Relaxed point defects in Y3GaO6 (Cmc21)

Each is one defect in a periodic cell, named by the atoms that it adds and removes. Nearby atoms may have rearranged, and its site needn't be the most stable one. Unless it was free, the lattice is the bulk crystal's, which may come from another functional.

N in place of one O atom (Ga8NO47Y24, charge +1), loosely relaxed in r2SCAN:
80
Lattice="-8.8453 0 5.4027 -8.8453 0 -5.4027 0 -11.0952 0" pbc="T T T"
Y -8.841 -9.919 -5.192
Ga -8.84 -3.389 -4.798
O -8.84 -5.148 -4.155
O -8.84 -7.886 -3.841
O -10.243 -2.607 -3.849
O -7.439 -2.607 -3.846
O -10.268 -10.871 -3.723
O -7.413 -10.871 -3.723
Y -13.295 -6.682 -2.466
Y -4.385 -6.681 -2.468
Y -8.841 -1.089 -2.535
Y -10.597 -4.315 -2.267
Y -7.089 -4.318 -2.265
Y -11.559 -9.933 -2.226
Y -6.121 -9.933 -2.226
Ga -13.248 -2.106 -2.05
Ga -4.435 -2.108 -2.05
Ga -8.839 -7.631 -2.015
N -8.846 -5.747 -1.362
O -8.842 -3.02 -1.343
O -13.259 -0.414 -1.255
O -4.426 -0.415 -1.255
O -13.271 -8.698 -1.161
O -4.41 -8.698 -1.161
O -10.229 -8.498 -1.111
O -7.451 -8.499 -1.11
O -14.636 -2.891 -1.073
O -11.867 -2.905 -1.082
O -5.816 -2.907 -1.083
O -3.046 -2.891 -1.074
O -14.683 -5.706 -0.973
O -11.886 -5.718 -1.013
O -5.798 -5.721 -1.013
O -2.999 -5.706 -0.973
O -10.266 -0.187 -1.009
O -7.416 -0.187 -1.009
O -8.836 -5.358 0.143
Y -8.842 -9.995 0.207
Y -13.236 -4.404 0.24
Y -4.447 -4.403 0.239
Y -10.668 -6.836 0.407
Y -7.01 -6.84 0.409
Ga -8.838 -3.364 0.429
Y -15.934 -6.728 0.507
Y -1.746 -6.727 0.507
Y -11.552 -1.183 0.462
Y -6.128 -1.184 0.461
Y -14.966 -1.143 0.471
Y -2.716 -1.144 0.47
Ga -13.294 -8.987 0.652
Ga -4.385 -8.989 0.653
O -13.273 -10.677 1.445
O -4.406 -10.679 1.444
O -8.839 -7.928 1.441
O -10.2 -2.762 1.521
O -7.479 -2.762 1.522
O -13.248 -2.389 1.54
O -4.434 -2.389 1.54
O -14.659 -8.168 1.626
O -11.891 -8.216 1.622
O -5.788 -8.218 1.623
O -3.02 -8.169 1.625
O -10.261 -10.963 1.704
O -7.42 -10.963 1.703
O -14.642 -5.366 1.708
O -11.782 -5.389 1.703
O -5.898 -5.391 1.704
O -3.041 -5.368 1.707
Y -8.84 -1.147 2.933
Y -11.543 -9.921 3.174
Y -6.138 -9.922 3.176
Y -10.623 -4.318 3.225
Y -7.059 -4.319 3.225
Ga -8.84 -7.646 3.26
O -8.841 -5.815 3.617
O -8.84 -3.117 4.188
O -10.219 -8.403 4.282
O -7.462 -8.403 4.283
O -10.251 -0.16 4.398
O -7.431 -0.16 4.398

N in place of one O atom (Ga8NO47Y24, charge +3), loosely relaxed in r2SCAN:
80
Lattice="-8.8453 0 5.4027 -8.8453 0 -5.4027 0 -11.0952 0" pbc="T T T"
Y -8.854 -9.889 -5.184
Ga -8.763 -3.339 -4.872
O -8.878 -5.086 -4.203
O -10.157 -2.478 -3.969
O -8.863 -7.833 -3.855
O -7.402 -2.584 -3.847
O -10.272 -10.817 -3.709
O -7.422 -10.817 -3.712
Y -8.818 -1.043 -2.557
Y -13.326 -6.763 -2.531
Y -10.618 -4.056 -2.511
Y -4.456 -6.68 -2.447
Y -7.113 -4.247 -2.262
Y -11.582 -9.976 -2.186
Y -6.121 -9.912 -2.206
Ga -8.94 -7.756 -2.039
Ga -13.304 -2.115 -2.035
Ga -4.416 -2.075 -2.03
O -8.875 -3.031 -1.383
N -9.326 -5.815 -1.305
O -10.769 -5.845 -1.201
O -13.255 -0.427 -1.235
O -4.413 -0.389 -1.236
O -13.262 -8.679 -1.137
O -4.436 -8.676 -1.124
O -7.495 -8.451 -1.128
O -11.944 -3.007 -1.091
O -5.815 -2.896 -1.103
O -3.042 -2.885 -1.07
O -10.255 -8.57 -1.018
O -14.473 -5.692 -0.951
O -5.923 -5.717 -1.028
O -3.041 -5.691 -0.988
O -14.695 -2.861 -1.04
O -10.257 -0.25 -1.011
O -7.401 -0.179 -1.001
O -8.815 -5.399 0.056
Y -8.839 -10.053 0.227
Y -4.499 -4.398 0.223
Y -13.311 -4.274 0.361
Ga -8.88 -3.382 0.4
Y -6.992 -6.909 0.451
Y -15.916 -6.704 0.508
Y -1.789 -6.722 0.517
Y -11.554 -1.189 0.466
Y -6.129 -1.198 0.472
Y -14.964 -1.08 0.487
Y -2.728 -1.091 0.458
Ga -13.347 -8.988 0.668
Ga -4.357 -9.029 0.67
Y -10.586 -7.023 0.658
O -13.316 -10.67 1.461
O -4.414 -10.702 1.473
O -8.788 -8.019 1.497
O -10.23 -2.781 1.495
O -7.48 -2.828 1.469
O -14.688 -8.129 1.641
O -11.826 -5.431 1.6
O -13.257 -2.355 1.562
O -4.415 -2.421 1.557
O -10.286 -10.972 1.708
O -7.418 -11 1.719
O -11.967 -8.249 1.706
O -5.753 -8.239 1.659
O -3.011 -8.181 1.651
O -5.902 -5.452 1.703
O -14.691 -5.31 1.727
O -3.116 -5.358 1.753
Y -8.853 -1.149 2.954
Y -11.564 -9.931 3.198
Y -6.14 -9.944 3.188
Y -10.64 -4.309 3.191
Y -7.028 -4.315 3.188
Ga -8.803 -7.653 3.311
O -8.815 -5.801 3.468
O -8.831 -3.139 4.121
O -10.217 -8.37 4.294
O -7.418 -8.369 4.317
O -10.245 -0.138 4.405
O -7.448 -0.139 4.411

N in place of one O atom (Ga8NO47Y24, charge +2, atomic moments summing to 0.8 μB), loosely relaxed in r2SCAN:
80
Lattice="-8.8453 0 5.4027 -8.8453 0 -5.4027 0 -11.0952 0" pbc="T T T"
Y -8.841 -9.91 -5.191
Ga -8.84 -3.373 -4.816
O -8.84 -5.131 -4.165
O -8.841 -7.869 -3.859
O -10.235 -2.585 -3.857
O -7.446 -2.585 -3.856
O -10.266 -10.856 -3.714
O -7.416 -10.856 -3.714
Y -13.263 -6.684 -2.45
Y -4.42 -6.684 -2.451
Y -8.841 -1.068 -2.542
Y -10.633 -4.246 -2.32
Y -7.047 -4.245 -2.32
Y -11.571 -9.949 -2.214
Y -6.11 -9.95 -2.215
Ga -13.271 -2.092 -2.052
Ga -4.405 -2.093 -2.052
Ga -8.838 -7.729 -2.042
O -8.84 -3.047 -1.373
N -8.847 -5.769 -1.33
O -13.263 -0.405 -1.246
O -4.418 -0.405 -1.246
O -13.263 -8.693 -1.137
O -4.419 -8.693 -1.137
O -10.23 -8.498 -1.101
O -7.449 -8.5 -1.1
O -14.641 -2.884 -1.065
O -11.876 -2.892 -1.099
O -5.803 -2.891 -1.101
O -3.037 -2.885 -1.064
O -14.645 -5.701 -0.974
O -11.781 -5.73 -1.026
O -5.901 -5.73 -1.026
O -3.037 -5.701 -0.974
O -10.264 -0.194 -1
O -7.417 -0.194 -1
O -8.837 -5.406 0.024
Y -8.841 -10.02 0.227
Y -13.201 -4.402 0.231
Y -4.481 -4.4 0.231
Ga -8.839 -3.296 0.406
Y -10.716 -6.911 0.475
Y -6.966 -6.911 0.475
Y -15.915 -6.721 0.501
Y -1.766 -6.722 0.501
Y -11.568 -1.17 0.469
Y -6.112 -1.172 0.469
Y -14.966 -1.137 0.474
Y -2.716 -1.137 0.474
Ga -13.33 -9.008 0.669
Ga -4.353 -9.008 0.669
O -8.841 -7.937 1.437
O -13.29 -10.694 1.458
O -4.393 -10.693 1.458
O -10.21 -2.772 1.499
O -7.47 -2.771 1.5
O -13.244 -2.4 1.541
O -4.436 -2.399 1.541
O -14.682 -8.168 1.641
O -3.001 -8.168 1.641
O -10.268 -10.966 1.714
O -7.414 -10.966 1.713
O -11.935 -8.239 1.658
O -5.748 -8.24 1.658
O -11.786 -5.412 1.706
O -5.895 -5.413 1.705
O -14.629 -5.348 1.696
O -3.054 -5.349 1.696
Y -8.841 -1.14 2.953
Y -11.546 -9.924 3.193
Y -6.135 -9.925 3.194
Y -10.63 -4.317 3.219
Y -7.05 -4.317 3.22
Ga -8.84 -7.638 3.261
O -8.84 -5.794 3.526
O -8.84 -3.116 4.174
O -10.22 -8.385 4.283
O -7.461 -8.385 4.283
O -10.247 -0.153 4.408
O -7.435 -0.153 4.408
